Relaxed surfaces of In2SnTe (R3m)

Miller indices refer to the conventional cell with roughly a = 4.7 Å, c = 23.0 Å. A slab's termination, or an adsorbate's site, needn't be the most stable one. Unless it was free, the lattice is the bulk crystal's, which may come from another functional.

A (11-20) slab (14 In, 7 Sn and 7 Te atoms), relaxed in r2SCAN+rVV10:
28
Lattice="7.9643 0 0 -2.7915 7.6749 0 0 0 28.4853" pbc="T T F"
Sn 2.775 0.75 6.545
Te 4.969 4.693 7.439
In 2.382 3.27 7.75
In -2.428 7.512 7.76
In 3.51 0.077 9.275
Sn 1.188 4.988 9.554
Te 6.36 0.959 9.671
In -1.384 3.924 9.667
Sn 2.703 1.018 11.809
In 2.15 3.758 11.862
In 0.062 0.077 11.971
Te 4.939 4.791 11.979
Te 6.381 0.974 14.243
In -1.362 3.961 14.243
Sn 1.268 4.866 14.243
In 0.789 7.608 14.243
In 0.062 0.077 16.514
Te 4.939 4.791 16.506
In 2.15 3.758 16.624
Sn 2.703 1.018 16.676
Te 6.36 0.959 18.815
In -1.384 3.924 18.818
Sn 1.188 4.988 18.931
In 3.51 0.077 19.21
In 2.382 3.27 20.735
In -2.428 7.512 20.725
Te 4.969 4.693 21.046
Sn 2.775 0.75 21.94

A (0001) slab (4 In, 2 Sn and 2 Te atoms), relaxed in r2SCAN+rVV10 with the first 4 atoms held:
8
Lattice="4.7151 0 0 -2.3575 4.0834 0 0 0 26.3254" pbc="T T F"
Sn 2.358 1.361 11.206
In 0 2.722 11.671
Te 0 2.722 14.655
In 0 0 15.894
Te 0 0 7.2
In 2.358 1.361 8.377
Sn 0 0 18.748
In 2.358 1.361 18.826

A (11-26) slab (14 In, 7 Sn and 7 Te atoms), relaxed in r2SCAN+rVV10 with the first 12 atoms held:
28
Lattice="8.1668 0 0 2.7223 8.846 0 0 0 26.9688" pbc="T T F"
Te 5.445 0.323 11.159
Sn 6.806 4.994 11.316
In 4.083 5.387 11.564
In 2.722 1.371 11.82
Te 4.083 7.912 13.154
Sn 2.722 3.738 13.311
In 8.167 4.131 13.558
In 6.806 0.115 13.815
Te 8.167 6.655 15.149
Sn 6.806 2.481 15.306
In 4.083 2.874 15.553
In 5.445 7.704 15.809
Sn 7.294 8.101 6.837
Te 5.148 2.086 7.404
In 4.747 7.69 8.016
In 2.979 3.573 8.48
Sn 2.618 6.252 9.247
Te 1.196 1.425 9.276
In 7.924 6.794 9.384
In 6.64 2.598 9.848
Te 4.088 5.445 17.031
Sn 2.577 1.265 17.296
In 7.93 1.627 17.739
In 9.617 6.496 17.811
In 4.66 0.274 18.887
Te 8.31 4.251 19.024
In 6.182 6.251 19.216
Sn 9.965 8.57 19.784

A (11-23) slab (14 In, 7 Sn and 7 Te atoms), relaxed in r2SCAN+rVV10 with the first 12 atoms held:
28
Lattice="7.9643 0 0 1.3957 8.0466 0 0 0 29.184" pbc="T T F"
Te 5.011 6.038 11.667
In 5.245 0.472 12.04
Sn 7.874 0.016 12.88
In 0.811 2.622 13.019
Te 3.615 2.136 13.916
In 5.245 4.616 14.288
Sn 7.874 4.16 15.129
In 8.775 6.767 15.268
Te 3.615 6.28 16.165
In 3.849 0.714 16.537
Sn 6.478 0.258 17.377
In 7.38 2.864 17.517
Te 5.889 6.052 7.604
Sn 3.039 7.223 7.827
In 8.056 7.899 8.255
In 1.934 1.713 9.049
Te 4.874 1.976 9.598
In 6.558 4.4 9.793
Sn 1.247 3.973 10.591
In 2.304 6.638 10.598
Te 2.287 2.416 18.376
In 3.909 4.911 18.736
Sn 6.583 4.572 19.613
In 7.533 7.251 19.941
In 2.909 0.593 20.573
Te 2.378 6.535 20.583
In 5.739 2.543 21.302
Sn 4.963 0.147 22.477

A (01-12) slab (16 In, 8 Sn and 8 Te atoms), relaxed in r2SCAN+rVV10 with the first 12 atoms held:
32
Lattice="7.9643 0 0 0 9.4302 0 0 0 29.6898" pbc="T T F"
Te 3.615 2.358 12.027
Te 3.615 7.073 12.027
Sn 7.874 0 12.128
Sn 7.874 4.715 12.128
In 7.38 0 14.845
In 7.38 4.715 14.845
In 3.849 2.358 15.009
In 3.849 7.073 15.009
Te 2.219 0 15.865
Te 2.219 4.715 15.865
Sn 6.478 2.358 15.965
Sn 6.478 7.073 15.965
Sn 1.319 2.904 8.026
Sn 1.319 6.526 8.026
In 1.571 0 8.158
In 6.464 2.44 8.235
In 6.464 6.99 8.235
Te 4.706 0 8.433
Te 4.586 4.715 8.463
In 0.821 2.359 10.846
In 0.821 7.071 10.846
In 5.205 0 11.314
In 5.206 4.715 11.3
In 2.902 4.715 18.617
In 2.687 0 18.767
In 6.319 2.643 18.821
In 6.319 6.787 18.821
Sn 5.497 0 19.238
Te 1.233 2.441 19.562
Te 1.233 6.989 19.562
Sn 5.156 4.715 20.349
In 2.264 4.715 21.846
